Relaxed surfaces of Sc6Ti2O13 (Amm2)

Miller indices refer to the conventional cell with roughly a = 13.6 Å, b = 3.9 Å, c = 10.2 Å. A slab's termination, or an adsorbate's site, needn't be the most stable one. Unless it was free, the lattice is the bulk crystal's, which may come from another functional.

A (011) slab (39 O, 18 Sc and 6 Ti atoms), relaxed in r2SCAN with the first 21 atoms held:
63
Lattice="5.4514 0 0 0 13.4593 0 0 0 24.4944" pbc="T T F"
O 4.947 6.73 11.088
O 5.132 3.25 11.159
O 5.132 10.209 11.159
O 0.515 0 11.478
Sc 0.81 5.105 11.591
Sc 0.81 8.354 11.591
Sc 1.37 1.937 11.805
Sc 1.37 11.522 11.805
O 1.942 6.73 12.024
O 2.36 3.827 12.184
O 2.36 9.632 12.184
O 3.189 1.437 12.501
O 3.189 12.023 12.501
Sc 3.752 6.73 12.716
Ti 3.963 3.131 12.797
Ti 3.963 10.328 12.797
Sc 4.563 0 13.026
O 4.88 4.97 13.148
O 4.88 8.489 13.148
O 0.105 1.908 13.406
O 0.105 11.552 13.406
O 1.01 6.73 7.429
O 1.216 3.274 7.632
O 1.216 10.185 7.632
O 2.038 0 7.915
Sc 2.165 5.136 8.006
Sc 2.165 8.324 8.006
Sc 2.72 1.904 8.229
Sc 2.72 11.555 8.229
O 3.825 3.847 8.406
O 3.382 6.73 8.376
O 3.825 9.612 8.406
O 4.627 1.45 8.792
O 4.627 12.009 8.792
Ti 5.408 3.145 9.048
Sc 5.194 6.73 9.029
Ti 5.408 10.314 9.048
Sc 0.535 0 9.357
O 0.87 5.006 9.533
O 0.87 8.453 9.533
O 1.554 1.885 9.797
O 1.554 11.574 9.797
O 3.702 3.25 14.755
O 3.545 6.73 14.771
O 3.702 10.209 14.755
O 4.485 0 15.125
Sc 4.871 5.094 15.284
Sc 4.871 8.366 15.284
Sc 5.392 1.934 15.488
Sc 5.392 11.526 15.488
O 0.879 3.784 15.835
O 0.879 9.676 15.835
O 0.534 6.73 15.859
O 1.705 1.402 16.168
O 1.705 12.057 16.168
Ti 2.67 3.128 16.268
Ti 2.67 10.331 16.268
Sc 2.422 6.73 16.377
Sc 3.115 0 16.583
O 3.294 4.902 16.759
O 3.294 8.557 16.759
O 3.959 1.947 17.026
O 3.959 11.512 17.026

A (010) slab (78 O, 36 Sc and 12 Ti atoms), relaxed in r2SCAN:
126
Lattice="10.1834 0 0 0 13.4593 0 0 0 24.6376" pbc="T T F"
O 0.637 6.73 7.247
O 0.385 3.767 7.312
O 0.385 9.692 7.312
O 9.724 1.4 7.419
O 7.294 1.93 7.41
O 7.989 4.881 7.405
O 3.221 6.73 7.434
Sc 8.903 6.73 7.401
O 7.989 8.578 7.405
O 7.294 11.529 7.41
O 9.724 12.059 7.419
O 2.248 0 7.495
Sc 8.252 0 7.529
Sc 1.47 1.9 7.52
O 3.084 3.311 7.528
Sc 1.95 5.121 7.542
Sc 1.95 8.338 7.542
O 3.084 10.148 7.528
Sc 1.47 11.56 7.52
Ti 8.785 3.117 7.668
Ti 8.785 10.342 7.668
O 4.524 1.45 9.328
Sc 6.469 1.941 9.318
Ti 3.683 3.149 9.278
O 5.434 3.833 9.322
Sc 7.079 5.101 9.316
Sc 3.91 6.73 9.337
O 5.877 6.73 9.276
O 8.506 6.73 9.327
Sc 7.079 8.358 9.316
O 5.434 9.627 9.322
Ti 3.683 10.31 9.278
Sc 6.469 11.518 9.318
O 4.524 12.009 9.328
Sc 3.061 0 9.382
O 7.42 0 9.365
O 1.968 1.908 9.43
O 8.342 3.237 9.448
O 2.659 5.005 9.43
O 2.659 8.454 9.43
O 8.342 10.223 9.448
O 1.968 11.551 9.43
Sc 8.135 0 11.34
O 7.066 1.903 11.301
O 7.791 4.987 11.298
O 0.754 6.73 11.34
Sc 8.998 6.73 11.325
O 7.791 8.472 11.298
O 7.066 11.557 11.301
O 2.293 0 11.363
O 9.61 1.434 11.394
Sc 1.374 1.932 11.386
Ti 8.793 3.13 11.449
O 3.168 3.264 11.357
O 0.32 3.828 11.402
Sc 1.973 5.117 11.386
O 3.406 6.73 11.351
Sc 1.973 8.342 11.386
O 0.32 9.631 11.402
O 3.168 10.195 11.357
Ti 8.793 10.329 11.449
Sc 1.374 11.527 11.386
O 9.61 12.025 11.394
O 4.519 1.434 13.244
Ti 3.701 3.13 13.188
O 5.412 3.828 13.236
O 5.412 9.631 13.236
Ti 3.701 10.329 13.188
O 4.519 12.025 13.244
Sc 3.043 0 13.298
O 7.385 0 13.274
O 1.975 1.903 13.337
Sc 6.465 1.932 13.252
O 8.26 3.264 13.281
O 2.699 4.987 13.339
Sc 7.065 5.117 13.251
Sc 3.906 6.73 13.312
O 5.846 6.73 13.298
O 8.497 6.73 13.287
Sc 7.065 8.342 13.251
O 2.699 8.472 13.339
O 8.26 10.195 13.281
Sc 6.465 11.527 13.252
O 1.975 11.557 13.337
O 7.06 1.908 15.207
O 3.25 3.237 15.189
O 7.75 5.005 15.207
O 7.75 8.454 15.207
O 3.25 10.223 15.189
O 7.06 11.551 15.207
O 2.328 0 15.273
Sc 8.153 0 15.256
O 9.616 1.45 15.31
Sc 1.378 1.941 15.32
O 0.342 3.833 15.315
Sc 1.988 5.101 15.321
O 3.415 6.73 15.311
Sc 9.002 6.73 15.301
Sc 1.988 8.358 15.321
O 0.342 9.627 15.315
Sc 1.378 11.518 15.32
O 9.616 12.009 15.31
Ti 8.774 3.149 15.36
O 0.785 6.73 15.362
Ti 8.774 10.31 15.36
Ti 3.694 3.117 16.969
Ti 3.694 10.342 16.969
Sc 3.161 0 17.108
O 7.339 0 17.143
Sc 6.562 1.9 17.118
O 8.176 3.311 17.11
Sc 7.042 5.121 17.095
Sc 7.042 8.338 17.095
O 8.176 10.148 17.11
Sc 6.562 11.56 17.118
O 4.632 1.4 17.218
O 2.202 1.93 17.227
O 2.897 4.881 17.232
Sc 3.812 6.73 17.237
O 8.312 6.73 17.203
O 2.897 8.578 17.232
O 2.202 11.529 17.227
O 4.632 12.059 17.218
O 5.477 3.767 17.325
O 5.477 9.692 17.325
O 5.729 6.73 17.391

A (100) slab (26 O, 12 Sc and 4 Ti atoms), relaxed in r2SCAN:
42
Lattice="3.895 0 0 0 10.1834 0 0 0 28.3593" pbc="T T F"
O 1.948 2.012 7.385
Sc 0 1.244 7.464
O 0 9.571 7.563
Sc 0 8.325 9.049
Sc 1.948 2.959 9.227
O 1.948 7.552 9.236
O 0 2.301 9.264
O 1.948 4.697 10.26
O 0 9.826 10.423
Ti 1.948 6.489 10.866
O 0 6.952 10.873
O 1.948 1.836 10.97
Ti 0 1.333 11.165
O 1.948 8.143 12.238
Sc 0 8.712 12.225
O 0 3.049 12.294
Sc 1.948 3.711 12.29
O 1.948 5.63 12.666
O 0 0.493 12.807
Sc 1.948 7.06 14.098
O 1.948 2.737 14.196
O 0 7.829 14.163
Sc 0 1.968 14.261
O 1.948 5.585 15.553
O 0 0.538 15.694
O 0 3.051 16.122
Sc 1.948 3.62 16.134
O 1.948 8.141 16.065
Sc 0 8.802 16.069
Ti 1.948 6.425 17.195
O 0 6.928 17.389
Ti 0 1.397 17.493
O 1.948 1.861 17.486
O 1.948 4.734 17.936
O 0 9.789 18.1
O 0 2.46 19.123
O 1.948 7.393 19.095
Sc 0 8.051 19.132
Sc 1.948 3.233 19.31
O 1.948 4.479 20.796
Sc 1.948 6.335 20.895
O 0 7.103 20.975

A (201) slab (52 O, 24 Sc and 8 Ti atoms), relaxed in r2SCAN with the first 36 atoms held:
84
Lattice="3.895 0 0 0 24.4122 0 0 0 25.8052" pbc="T T F"
O 1.948 10.039 10.791
O 0 4.707 10.938
O 1.948 18.854 11.028
Sc 0 10.726 11.084
Sc 1.948 5.231 11.249
Sc 1.948 16.765 11.18
O 1.948 22.768 11.314
Ti 1.948 20.669 11.394
Sc 0 14.249 11.464
Sc 0 23.259 11.674
Ti 1.948 8.206 11.784
O 1.948 14.695 11.759
O 0 21.027 11.773
Sc 0 2.767 11.943
O 0 8.695 11.964
O 0 0.748 12.331
O 1.948 3.4 12.361
O 1.948 6.58 12.741
O 0 11.406 13.064
O 1.948 16.881 13.203
O 1.948 20.475 13.47
O 0 14.287 13.598
O 1.948 8.955 13.745
O 0 23.102 13.836
Sc 1.948 14.974 13.891
Sc 0 21.013 13.987
O 0 2.603 14.121
Sc 0 9.479 14.056
Ti 0 0.505 14.201
Sc 1.948 18.497 14.272
Sc 1.948 3.095 14.482
O 1.948 0.863 14.58
Ti 0 12.454 14.591
O 0 18.943 14.566
Sc 1.948 7.015 14.75
O 1.948 12.942 14.771
O 0 2.928 7.57
O 1.948 8.386 7.648
O 1.948 12.102 7.888
O 0 5.856 8.088
O 1.948 0.304 8.163
O 0 14.844 8.189
Sc 1.948 6.591 8.286
O 0 18.463 8.337
Sc 0 1.172 8.429
Sc 0 12.538 8.378
Sc 1.948 10.035 8.56
Ti 0 16.436 8.779
Ti 0 4.12 8.89
Sc 1.948 18.963 8.895
O 0 10.541 8.96
O 1.948 16.829 9.027
O 1.948 4.49 9.206
Sc 1.948 23.067 9.214
O 1.948 20.895 9.485
O 0 23.467 9.629
O 0 2.236 10.036
O 1.948 7.166 10.306
O 0 12.697 10.391
O 0 16.277 10.689
O 1.948 4.97 15.198
O 0 7.601 15.222
O 0 10.807 15.533
O 1.948 15.727 15.794
O 0 21.163 16.165
O 0 0.326 16.292
O 1.948 18.662 16.362
O 0 13.204 16.518
Sc 0 19.074 16.61
Sc 1.948 0.898 16.659
O 1.948 2.859 16.716
Ti 1.948 4.813 16.993
O 1.948 6.772 17.041
Sc 1.948 13.574 16.963
Sc 0 22.853 17.086
Sc 0 7.434 17.299
Ti 1.948 16.577 17.356
O 0 4.994 17.472
Sc 0 11.07 17.537
O 0 17.284 17.576
O 1.948 23.368 17.592
O 1.948 11.765 17.861
O 0 9.154 17.993
O 1.948 15.16 18.319
